Relaxed structures: amorphous SiO2/HfO2 with an oxide layer of 50% B and 50% Ge

Each slab has the added oxide between SiO2 below and HfO2 above. Learned potentials melted, quenched and relaxed it. DFT then relaxed only its middle, for up to 12 steps.

A slab (B4Ge4Hf24O110Si24), relaxed in r2SCAN:
166
Lattice="10.5 0 0 0 10.5 0 0 0 29" pbc="T T F"
O 7.487 4.775 5.262
O 4.785 4.361 5.371
O 6.222 2.207 5.534
O 2.153 3.563 5.731
O 9.976 4.324 5.696
O 9.567 6.902 5.727
Si 6.265 3.812 5.82
O 1.538 8.068 5.947
O 0.274 1.742 6.021
Si 8.825 5.439 6.025
O 9.984 9.557 6.116
O 6.051 10.086 6.094
O 8.296 1.01 6.188
Si 0.625 3.317 6.265
Si 3.409 4.463 6.254
O 2.889 5.972 6.276
O 4.306 8.141 6.351
Si 6.728 1.001 6.518
Si 10.488 8.053 6.465
Si 9.77 0.587 6.609
Si 2.859 7.511 6.716
Si 5.507 8.925 7.097
O 6.395 3.799 7.441
O 8.242 5.737 7.511
O 6.797 7.999 7.535
O 0.604 3.731 7.82
O 3.838 4.085 7.788
O 6.477 1.127 8.146
O 0.049 7.833 8.117
O 9.853 0.628 8.216
Si 7.15 6.618 8.329
O 2.609 7.785 8.3
O 4.895 9.647 8.416
Si 5.287 4.387 8.45
O 5.663 5.964 8.516
Si 1.287 8.287 9.096
Si 5.638 0.289 9.289
Si 0.298 3.61 9.396
O 1.228 9.892 9.463
Si 0.067 0.527 9.621
O 9.393 4.356 9.74
O 7.91 6.651 9.78
O 0.499 2.067 9.929
O 5.753 3.738 9.861
O 4.65 1.275 10.147
O 1.4 4.443 10.204
O 6.545 9.872 10.298
O 1.269 7.518 10.481
O 9.463 0.075 10.715
Si 8.717 5.531 10.669
O 7.912 2.223 10.911
Si 6.769 3.384 11.1
Si 4.287 2.156 11.51
O 3.329 3.462 11.473
O 7.569 4.727 11.535
O 9.845 6.22 11.613
Si 8.575 0.987 11.727
Si 1.929 4.233 11.716
Si 0.824 6.876 11.878
Si 6.525 9.47 11.88
O 5.702 2.705 12.127
O 1.928 5.751 12.314
O 7.185 8.079 12.389
O 4.996 9.472 12.383
O 7.43 0.157 12.513
O 3.511 1.143 12.496
O 0.875 3.421 12.657
O 9.606 1.337 12.92
O 0.838 8.063 12.981
Si 4.007 10.341 13.32
B 1.381 9.21 13.484
O 2.727 9.408 13.648
B 9.957 0.505 13.933
Si 7.381 7.544 13.927
O 0.538 10.211 13.883
B 0.633 3.379 14.004
O 8.764 6.761 14.176
O 6.177 6.563 14.361
O 4.914 0.371 14.552
O 9.896 3.316 14.584
O 1.758 3.409 14.848
O 5.509 3.382 14.902
O 7.416 8.851 14.951
O 9.196 0.56 15.114
Ge 5.336 1.759 15.517
Hf 5.7 5.18 15.654
O 0.87 5.896 15.707
Ge 8.705 9.517 15.937
Hf 9.548 6.487 15.957
O 10.023 8.412 16.047
O 7.853 4.937 16.208
O 4.005 6.002 16.156
O 6.943 1.483 16.276
Hf 8.908 2.741 16.274
Ge 1.344 4.331 16.274
O 4.023 1.835 16.645
O 10.427 3.728 17.143
O 9.464 1.149 17.559
O 2.438 4.404 17.638
O 8.148 9.524 17.626
O 5.631 5.04 17.875
Hf 3.573 6.276 18.045
O 8.983 6.657 17.991
O 3.742 8.304 17.952
O 5.505 10.207 18.042
O 7.961 3.119 18.11
O 1.832 0.025 18.189
Hf 3.855 0.884 18.348
Hf 7.23 0.897 18.294
Hf 7.716 5.1 18.324
O 1.601 6.815 18.486
Ge 0.282 0.779 18.661
O 5.708 1.95 19.028
B 0.563 6.497 19.361
O 6.883 7.536 19.392
O 0.546 2.237 19.513
O 3.369 2.478 19.468
Hf 1.771 3.707 19.509
Hf 8.643 8.502 19.452
Hf 2.139 8.659 19.509
Hf 5.258 8.726 19.505
Hf 5.177 3.751 19.586
O 0.323 5.239 19.833
O 10.265 10.088 19.826
O 3.554 4.976 19.874
O 0.047 7.64 19.895
O 3.623 10.119 20.015
O 7.254 10.138 19.954
O 6.892 4.768 20.069
O 3.669 7.499 20.119
O 1.803 3.74 21.633
O 5.306 3.737 21.631
O 8.8 3.739 21.63
O 1.808 8.99 21.637
O 5.301 8.989 21.63
O 8.802 8.988 21.633
O 1.803 1.018 21.829
O 5.301 1.017 21.829
O 8.803 1.015 21.827
O 1.804 6.268 21.827
O 5.304 6.266 21.825
O 8.804 6.267 21.827
Hf 0.053 5.155 22.115
Hf 3.553 5.154 22.113
Hf 7.052 5.154 22.114
Hf 0.053 10.405 22.118
Hf 3.552 10.403 22.119
Hf 7.051 10.404 22.115
Hf 1.803 2.491 23.217
Hf 5.303 2.491 23.218
Hf 8.802 2.492 23.215
Hf 1.805 7.739 23.219
Hf 5.304 7.74 23.215
Hf 8.803 7.74 23.218
O 0.052 1.346 23.642
O 3.551 1.344 23.644
O 7.053 1.345 23.64
O 0.05 3.787 23.588
O 3.554 3.786 23.589
O 7.053 3.788 23.591
O 0.054 6.595 23.642
O 3.555 6.593 23.64
O 7.054 6.595 23.639
O 0.052 9.036 23.593
O 3.556 9.035 23.595
O 7.05 9.037 23.59

A slab (B4Ge4Hf24O110Si24), relaxed in r2SCAN:
166
Lattice="10.5 0 0 0 10.5 0 0 0 29" pbc="T T F"
O 8.751 1.072 5.277
O 0.899 1.515 5.394
O 9.747 3.645 5.485
O 7.981 8.925 5.555
O 6.188 0.344 5.755
O 3.649 1.097 5.809
O 9.071 6.394 5.761
Si 9.928 2.061 5.865
Si 7.746 10.481 5.994
O 7.373 4.471 6.133
Si 8.949 4.845 6.266
Si 2.13 1.106 6.392
Si 8.864 7.868 6.436
O 10.311 8.581 6.515
Si 5.07 1.144 6.607
O 5.533 2.681 6.773
O 1.906 10.106 6.969
Si 6.373 3.944 7.284
O 9.815 1.931 7.494
O 2.064 2.247 7.526
O 8.029 0.079 7.6
O 5.334 5.141 7.625
Si 0.784 9.171 7.652
O 9.45 4.824 7.823
O 8.181 7.773 7.921
O 4.922 0.519 8.107
O 1.421 7.861 8.338
Si 9.256 0.728 8.433
O 7.304 3.575 8.578
O 10.433 10.126 8.664
O 3.167 4.187 8.774
Si 4.35 5.271 8.893
Si 2.384 2.801 8.989
O 3.718 6.763 8.973
Si 8.532 4.495 9.13
Si 7.876 7.461 9.471
Si 4.683 0.96 9.636
Si 2.264 7.248 9.602
O 7.982 5.882 9.711
O 3.291 1.755 9.798
O 1.04 2.997 9.783
O 8.714 1.125 9.871
O 5.261 4.917 10.163
O 5.843 1.887 10.285
O 1.614 5.915 10.302
O 6.476 7.829 10.261
O 9.028 8.286 10.252
O 9.266 3.841 10.394
O 4.557 10.135 10.537
O 2.235 8.266 10.939
Si 0.104 3.231 11.048
Si 8.905 1.144 11.478
Si 5.007 4.843 11.749
O 10.329 1.828 11.796
Si 1.932 5.298 11.797
Si 8.999 8.614 11.837
Si 6.217 2.122 11.861
O 3.409 4.704 11.937
Si 6.3 7.606 11.894
O 7.799 2.12 12.095
O 0.804 4.206 12.114
Si 4.708 10.136 12.145
O 8.768 10.181 12.102
O 5.677 6.185 12.338
O 5.664 3.532 12.382
Si 1.502 7.987 12.396
O 10.431 8.209 12.388
O 7.795 7.775 12.507
O 5.287 8.693 12.53
O 5.636 0.846 12.653
O 3.274 10.427 12.826
O 1.816 6.489 12.864
O 1.921 8.802 13.777
B 2.707 9.939 13.937
O 4.266 6.467 14.985
O 5.989 4.926 15.089
B 5.632 6.233 15.095
O 6.69 2.347 15.228
O 6.53 7.272 15.154
O 2.825 10.329 15.209
O 8.815 4.369 15.325
O 6.365 10.027 15.406
O 10.3 7.096 15.487
O 0.085 10.269 15.644
O 1.882 4.994 15.676
Ge 7.214 3.933 15.813
Hf 0.981 8.511 15.952
Ge 7.133 0.922 16.117
O 2.171 2.008 16.108
Hf 10.446 5.14 16.131
B 2.74 0.805 16.216
O 8.846 1.2 16.342
Ge 3.164 6.007 16.252
Ge 6.27 8.515 16.371
B 10.024 0.57 16.56
O 2.433 7.495 16.907
O 4.834 8.104 17.177
O 3.102 0.319 17.436
O 7.53 9.052 17.549
O 0.098 3.655 17.594
O 6.974 3.877 17.552
O 7.415 6.535 17.686
O 0.168 0.807 17.812
O 6.615 1.014 17.81
O 3.894 5.481 17.759
O 0.197 8.714 17.797
O 10.278 6.087 17.889
Hf 1.614 2.381 18.057
Hf 8.973 7.67 18.232
O 3.548 2.589 18.686
Hf 3.721 7.739 18.855
Hf 7.006 2.592 19.152
Hf 3.736 0.465 19.329
Hf 6.937 5.506 19.27
Hf 10.303 4.785 19.4
O 2.357 9.223 19.401
O 5.089 9.376 19.397
Hf 0.452 9.986 19.395
Hf 7.078 10.118 19.395
Hf 3.587 4.534 19.522
O 1.619 3.885 19.578
O 8.495 3.97 19.599
O 8.958 9.172 19.639
O 5.599 3.98 19.731
O 1.713 1.148 19.823
O 8.397 1.242 19.814
O 2.349 6.453 19.79
O 5.259 6.604 19.841
O 8.804 6.487 19.897
O 5.562 1.279 19.954
O 0.101 0.036 21.506
O 3.602 0.031 21.504
O 7.106 0.03 21.505
O 0.108 5.287 21.511
O 3.6 5.279 21.509
O 7.101 5.281 21.506
O 0.103 2.564 21.697
O 3.603 2.557 21.701
O 7.105 2.557 21.7
O 0.105 7.813 21.7
O 3.603 7.806 21.703
O 7.105 7.807 21.701
Hf 1.851 1.446 21.986
Hf 5.353 1.444 21.988
Hf 8.855 1.445 21.99
Hf 1.853 6.694 21.995
Hf 5.353 6.693 21.992
Hf 8.855 6.696 21.99
Hf 0.104 4.03 23.092
Hf 3.603 4.029 23.092
Hf 7.104 4.028 23.09
Hf 0.104 9.282 23.09
Hf 3.604 9.28 23.088
Hf 7.105 9.28 23.089
O 1.852 0.075 23.459
O 5.353 0.072 23.461
O 8.852 0.073 23.465
O 1.852 2.88 23.516
O 5.354 2.88 23.514
O 8.855 2.881 23.518
O 1.854 5.323 23.471
O 5.352 5.322 23.464
O 8.851 5.322 23.462
O 1.854 8.134 23.519
O 5.354 8.132 23.515
O 8.855 8.131 23.517

A slab (B4Ge4Hf24O110Si24), relaxed in r2SCAN:
166
Lattice="10.5 0 0 0 10.5 0 0 0 30" pbc="T T F"
O 8.5 3.417 5.414
O 6.526 1.433 5.932
Si 7.221 2.867 6.333
O 3.839 0.305 6.502
O 5.876 3.805 6.546
Si 9.366 3.855 6.803
Si 5.399 0.698 6.898
O 0.466 3.497 7.023
O 9.153 5.465 6.955
O 6.089 9.77 7.166
O 1.533 9.385 7.353
Si 2.679 0.043 7.649
O 3.312 3.668 7.646
O 8.234 2.994 7.685
O 7.688 7.738 7.744
O 1.906 1.447 7.881
Si 1.785 3.06 7.948
Si 4.943 3.433 7.857
O 5.182 1.82 8.089
Si 8.811 6.591 8.076
O 10.291 7.312 8.269
Si 6.584 8.789 8.333
Si 1.046 8.331 8.532
O 5.672 4.279 9.036
O 2.461 7.602 8.975
O 5.242 8.067 8.956
O 3.459 9.999 8.995
O 8.081 5.749 9.274
O 1.367 3.552 9.445
O 7.314 9.8 9.382
Si 3.756 8.474 9.527
O 0.505 9.265 9.746
Si 6.789 5 9.93
O 7.33 3.864 10.946
O 6.036 6.083 10.891
Si 7.84 10.125 10.879
Si 1.445 3.389 11.063
O 3.784 8.359 11.107
O 8.679 0.983 11.176
Si 10.474 8.752 11.219
O 8.848 8.907 11.282
O 0.396 7.216 11.45
O 0.199 2.503 11.57
O 2.768 2.649 11.617
O 9.469 5.088 11.624
O 1.501 4.863 11.746
O 6.479 10.269 11.728
Si 8.192 4.339 12.229
Si 0.277 5.807 12.205
Si 9.467 1.81 12.341
O 0.656 9.558 12.444
Si 6.003 6.072 12.507
Si 4.182 8.336 12.645
O 4.902 1.816 12.663
Si 5.61 0.393 12.918
O 8.57 2.995 13.023
O 5.582 7.565 12.966
Si 3.391 2.287 13.065
O 4.879 5.095 13.098
O 7.396 5.468 13.095
O 4.402 9.829 13.187
O 2.93 7.603 13.389
O 9.892 0.918 13.609
O 0.11 5.84 13.82
O 2.6 1.169 13.905
Si 0.025 9.956 13.899
O 6.513 0.506 14.244
O 3.354 3.476 14.173
Si 4.395 4.633 14.57
O 9.542 8.896 14.59
Si 2.926 7.292 14.974
O 1.115 9.969 15.154
O 3.604 5.873 15.284
B 5.905 0.142 15.41
Ge 0.275 6.012 15.53
O 5.533 4.147 15.585
O 3.742 8.568 15.586
Hf 2.773 0.465 15.704
O 1.471 7.314 15.674
O 4.765 0.71 15.884
O 6.384 9.485 16.012
O 0.811 4.58 16.308
O 7.652 1.826 16.43
O 9.583 6.916 16.452
Hf 10.176 8.972 16.554
Ge 5.106 8.558 16.715
O 9.355 0.223 16.771
O 1.998 1.797 16.888
Hf 6.879 3.53 16.909
B 8.191 0.79 17.134
O 5.804 7.019 17.058
O 8.283 4.782 17.313
Hf 1.269 3.355 17.765
O 1.222 9.302 17.893
O 4.171 9.263 17.968
B 5.582 6.324 18.241
O 7.502 0.358 18.256
Hf 8.86 6.363 18.354
O 8.949 8.5 18.394
O 4.403 5.766 18.556
O 6.27 3.178 18.715
O 10.233 2.949 18.839
O 0.269 6.179 18.944
O 6.704 6.228 19.058
O 2.734 3.507 19.21
Ge 1.177 9.882 19.525
Ge 8.367 9.905 19.525
O 6.475 8.911 19.555
Hf 4.819 10.012 19.563
O 10.079 0.226 19.67
O 2.752 0.269 19.68
Hf 3.468 5.248 20.239
O 7.979 1.126 20.549
O 5.017 1.246 20.511
O 8.787 6.522 20.526
O 2.672 7.097 20.477
Hf 9.807 2.154 20.593
Hf 6.618 2.636 20.556
Hf 3.082 2.103 20.655
Hf 0.409 6.676 20.814
Hf 6.95 7.382 20.762
O 0.999 8.832 20.933
O 1.228 1.82 21.041
O 8.328 3.635 21.096
O 4.672 3.788 21.098
O 4.349 8.906 21.138
O 8.29 9.022 21.122
O 1.416 4.934 21.157
O 4.804 6.606 21.246
B 3.725 7.588 21.299
O 3.088 2.614 22.748
O 10.091 2.622 22.746
O 3.09 7.866 22.739
O 6.589 7.87 22.743
O 10.089 7.871 22.747
O 6.584 2.618 22.751
O 3.089 5.14 22.935
O 6.59 5.144 22.938
O 10.088 5.149 22.944
O 3.091 10.393 22.941
O 6.591 10.397 22.936
O 10.091 10.398 22.933
Hf 1.336 4.029 23.23
Hf 4.839 4.025 23.229
Hf 8.34 4.032 23.232
Hf 1.339 9.28 23.225
Hf 4.841 9.279 23.225
Hf 8.341 9.281 23.226
Hf 3.09 1.363 24.332
Hf 6.59 1.363 24.331
Hf 10.091 1.365 24.328
Hf 3.09 6.613 24.323
Hf 6.59 6.616 24.326
Hf 10.09 6.619 24.332
O 1.336 2.657 24.704
O 4.835 2.658 24.708
O 8.341 2.657 24.702
O 4.839 5.467 24.749
O 1.342 7.909 24.698
O 4.839 7.908 24.697
O 8.339 7.91 24.7
O 1.338 0.215 24.754
O 4.843 0.216 24.753
O 8.341 0.215 24.754
O 1.342 5.467 24.755
O 8.337 5.468 24.76

A slab (B4Ge4Hf24O110Si24), relaxed in r2SCAN:
166
Lattice="10.5 0 0 0 10.5 0 0 0 29" pbc="T T F"
O 8.848 3.365 5.34
O 1.021 2.878 5.36
O 9.662 0.844 5.49
O 3.728 3.622 5.525
O 1.872 5.429 5.546
O 8.934 8.699 5.487
O 8.555 5.945 5.569
O 5.6 1.878 5.828
O 6.349 4.383 5.821
Si 10.038 2.383 5.88
Si 2.183 3.877 5.955
Si 7.954 4.515 6.086
O 3.03 7.819 6.174
Si 8.817 10.15 6.222
Si 5.149 3.364 6.273
Si 9.135 7.288 6.288
O 4.617 9.996 6.342
O 7.244 10.468 6.339
Si 1.817 6.752 6.502
O 0.26 7.228 6.466
Si 5.798 0.552 6.718
Si 4.233 8.568 7.009
O 5.679 7.827 7.204
O 10.024 2.492 7.507
O 2.139 3.711 7.576
O 8.223 7.359 7.647
O 8.171 4.303 7.701
O 9.385 9.998 7.723
O 4.959 3.397 7.901
O 2.187 6.271 8.013
O 5.723 0.973 8.3
Si 9.48 3.697 8.449
Si 6.803 7.678 8.373
O 3.749 8.803 8.523
O 1.15 9.013 8.52
O 0.044 4.913 8.552
Si 1.66 4.864 8.608
Si 10.202 9.527 9.004
Si 5.309 2.344 9.06
O 6.259 6.485 9.348
O 6.981 8.948 9.367
Si 2.478 8.948 9.492
O 3.959 2.101 9.868
O 9.241 3.077 9.877
O 9.441 8.364 9.893
O 10.298 0.218 10.131
O 6.408 2.94 10.091
O 2.173 4.634 10.121
O 2.639 10.345 10.263
Si 8.006 8.668 10.617
O 2.363 7.825 10.662
Si 2.975 1.286 10.824
O 1.622 2.167 10.912
Si 6.053 6.614 10.961
Si 1.722 3.719 11.388
Si 9.377 3.306 11.459
Si 6.541 3.707 11.519
O 5.773 5.126 11.522
O 7.401 7.413 11.46
O 4.787 7.472 11.462
O 8.168 10.006 11.503
Si 9.584 0.323 11.588
O 0.215 4.12 11.86
O 8.063 4.106 11.9
Si 3.262 7.575 12.002
O 9.339 1.829 12.078
O 3.678 1.157 12.263
O 2.792 3.725 12.584
O 6.022 2.735 12.682
O 10.409 10.162 12.828
O 2.787 6.362 12.937
O 3.152 8.897 12.942
Ge 4.741 1.888 13.448
O 5.235 0.283 14.031
Hf 3.305 4.856 14.118
Ge 3.75 9.887 14.181
Si 9.783 9.937 14.306
O 2.569 0.625 14.536
O 5.043 5.622 14.491
O 8.477 0.361 14.582
O 9.495 8.409 14.61
O 4.328 2.921 14.828
B 1.493 0.868 15.285
O 0.407 0.008 15.394
B 7.522 0.22 15.558
O 7.068 7.011 15.706
O 4.102 9.047 15.724
O 2.223 4.747 15.821
O 6.784 1.287 15.946
Ge 5.975 5.635 15.941
O 10.458 6.326 16.033
O 1.396 1.911 16.149
O 7.329 9.516 16.196
Hf 8.969 7.569 16.297
O 6.716 4.155 16.352
Hf 5.599 2.571 16.753
Ge 1.372 5.919 16.881
B 3.481 9.294 16.953
Hf 5.978 8.306 17.082
O 5.087 6.508 17.211
O 2.256 9.744 17.231
O 3.913 1.607 17.413
Hf 2.419 3.113 17.437
O 2.342 7.193 17.456
O 9.803 8.96 17.475
O 4.228 4.121 17.61
Hf 0.549 0.376 17.75
O 9.337 1.372 17.871
O 8.659 5.79 17.989
O 4.303 8.974 18.018
O 1.028 4.633 18.151
O 7.463 7.813 18.321
O 1.756 1.756 18.731
O 6.146 1.887 18.741
B 7.648 6.413 18.87
O 6.495 5.694 19.236
Hf 2.321 8.351 19.176
Hf 8.107 1.65 19.309
Hf 4.612 5.239 19.333
Hf 4.012 1.444 19.446
Hf 9.965 5.196 19.447
O 0.718 9.698 19.405
O 0.529 7.059 19.453
Hf 9.514 8.564 19.456
O 3.594 3.377 19.928
O 8.795 3.447 19.884
O 3.417 6.75 19.913
O 8.427 10.263 19.948
O 8.555 6.716 20.041
O 3.288 10.207 19.988
O 9.904 1.549 21.599
O 4.657 1.552 21.618
O 9.905 5.044 21.602
O 4.655 5.051 21.617
O 4.658 8.546 21.616
O 9.905 8.55 21.6
O 2.129 1.548 21.805
O 7.376 1.545 21.802
O 2.131 5.045 21.808
O 7.376 5.047 21.796
O 2.132 8.55 21.807
O 7.377 8.545 21.793
Hf 3.247 3.296 22.103
Hf 8.494 3.297 22.08
Hf 3.248 6.798 22.101
Hf 8.495 6.796 22.08
Hf 3.246 10.299 22.1
Hf 8.493 10.296 22.079
Hf 0.653 1.546 23.188
Hf 5.912 1.544 23.2
Hf 0.657 5.043 23.19
Hf 5.912 5.046 23.197
Hf 0.656 8.547 23.188
Hf 5.914 8.543 23.195
O 1.804 3.294 23.625
O 4.618 3.3 23.577
O 7.06 3.297 23.613
O 9.862 3.296 23.555
O 1.803 6.796 23.617
O 4.617 6.798 23.576
O 7.061 6.796 23.611
O 9.863 6.797 23.555
O 1.802 10.297 23.621
O 4.617 10.299 23.572
O 7.06 10.29 23.613
O 9.861 10.302 23.554

A slab (B4Ge4Hf24O110Si24), relaxed in r2SCAN:
166
Lattice="10.5 0 0 0 10.5 0 0 0 29" pbc="T T F"
O 0.058 4.29 5.22
O 0.013 8.662 5.212
O 9.067 2.102 5.329
O 8.322 10.027 5.291
O 1.52 6.485 5.463
O 8.272 7.332 5.486
O 6.614 1.457 5.61
O 2.605 4.09 5.585
O 2.578 8.879 5.552
O 8.034 4.657 5.683
Si 9.26 3.594 5.889
Si 1.286 8.006 5.941
Si 9.034 8.709 5.862
Si 8.101 0.973 5.965
Si 1.323 4.971 5.96
O 4.821 10.1 5.976
O 4.25 2.17 6.069
O 4.728 7.453 6.106
O 4.949 4.838 6.408
Si 3.943 8.838 6.402
Si 5.319 1.043 6.465
Si 3.852 3.66 6.498
Si 8.076 6.075 6.489
Si 5.199 6.271 7.112
O 6.773 6.34 7.373
O 9.481 3.463 7.506
O 9.126 8.83 7.486
O 8.233 0.871 7.588
O 1.112 4.947 7.588
O 9.29 6.03 7.571
O 1.049 8.034 7.553
O 3.565 8.89 7.981
O 5.707 0.946 8.056
O 3.523 3.583 8.058
Si 10.117 4.784 8.21
Si 10.39 8.672 8.489
O 4.507 6.543 8.56
Si 7.152 0.854 8.807
O 1.491 1.993 8.835
O 0.417 10.084 9.061
Si 3.984 7.925 9.236
Si 2.799 2.867 9.274
O 9.9 7.761 9.733
O 7.295 10.031 9.701
Si 0.657 0.982 9.811
O 10.163 4.712 9.781
O 7.301 2.093 9.862
O 5.083 8.704 10.139
O 3.718 1.839 10.171
O 2.367 4.082 10.238
O 9.755 1.597 10.28
O 2.814 7.482 10.262
O 7.398 7.751 10.836
Si 6.51 9.097 10.764
Si 8.442 2.139 11.026
Si 8.986 7.589 11.057
O 1.518 0.839 11.174
Si 9.858 4.708 11.36
Si 3.005 1.363 11.569
O 8.7 3.616 11.619
O 9.228 6.139 11.733
Si 2.295 4.193 11.843
Si 2.742 7.115 11.849
O 3.702 0.087 12.232
O 0.7 4.345 12.204
O 3.133 5.553 12.22
O 9.409 8.71 12.163
O 6.38 9.832 12.228
O 8.058 1.264 12.326
O 1.191 7.145 12.268
O 2.873 2.772 12.43
O 3.689 8.167 12.638
B 3.927 9.474 13.019
Si 6.883 0.573 13.19
Ge 0.162 8.151 13.233
O 1.333 9.47 13.386
O 5.738 1.646 13.627
O 4.439 9.683 14.26
O 9.954 7.387 14.611
O 7.498 0.103 14.66
O 1.799 1.569 14.738
O 4.124 4.04 14.841
Ge 1.242 10.428 14.79
O 9.37 2.23 15.331
Hf 5.23 2.508 15.314
O 10.112 10.09 15.3
O 1.858 6.417 15.465
Ge 8.778 0.625 15.734
B 9.862 3.417 15.722
O 6.933 3.452 15.664
B 7.665 4.605 15.665
O 9.108 4.581 15.745
O 7.193 5.851 15.709
Hf 3.647 5.608 15.9
O 4.732 7.304 15.854
O 0.687 3.661 16.015
O 2.332 9.79 16.025
Hf 0.14 6.523 16.237
Hf 4.481 9.346 16.177
Ge 1.702 2.269 16.364
O 5.049 0.86 16.674
O 3.268 2.541 17.011
Hf 6.331 6.793 17.246
O 5.085 5.178 17.347
O 8.519 0.467 17.448
O 0.784 1.143 17.401
O 0.275 8.179 17.456
O 5.999 8.791 17.502
O 2.645 5.236 17.666
O 0.331 5.336 18.036
O 3.396 8.862 17.959
Hf 1.597 9.774 17.959
O 8.323 6.752 18.188
B 1.55 4.851 18.411
Hf 4.319 1.512 18.614
O 9.503 3.196 18.562
Hf 9.609 1.352 18.926
O 5.462 6.85 19.144
Hf 4.108 5.216 19.225
Hf 9.468 8.231 19.166
O 2.645 0.616 19.27
Hf 9.079 5.05 19.3
O 1.891 3.978 19.426
Hf 4.814 8.747 19.367
O 0.142 9.942 19.404
O 5.58 0.125 19.534
O 4.646 3.207 19.474
O 7.337 4.086 19.712
O 0.012 6.98 19.972
O 2.767 6.445 20.093
O 8.366 1.103 20.536
O 0.391 1.675 20.759
O 3.381 9.21 20.826
O 10.41 4.679 20.889
O 8.382 6.007 20.999
O 4.965 5.221 21.115
O 8.554 8.837 21.054
O 5.869 8.595 21.196
Hf 1.758 0.044 21.396
Hf 1.472 3.39 21.36
Hf 6.457 3.702 21.381
O 5.762 1.78 21.536
Hf 6.899 10.441 21.463
Hf 1.364 6.651 21.618
O 0.906 8.62 21.732
O 2.785 1.94 21.887
Hf 7.036 7.124 22.143
Hf 9.456 1.626 22.306
O 8.09 3.121 22.428
O 2.401 4.846 22.367
Hf 9.245 4.934 22.523
Hf 4.244 8.761 22.599
O 6.967 5.197 22.83
O 2.948 7.174 22.825
Hf 9.629 8.904 22.765
O 0.277 0.176 22.917
O 0.052 3.314 22.949
Hf 4.255 5.434 22.93
O 8.279 0.082 22.972
Hf 4.371 1.531 22.969
O 10.328 6.593 23.009
O 3.049 10.323 23.129
O 5.563 10.341 23.089
O 4.702 3.481 23.444
O 5.333 7.147 23.363
O 8.095 7.882 23.536
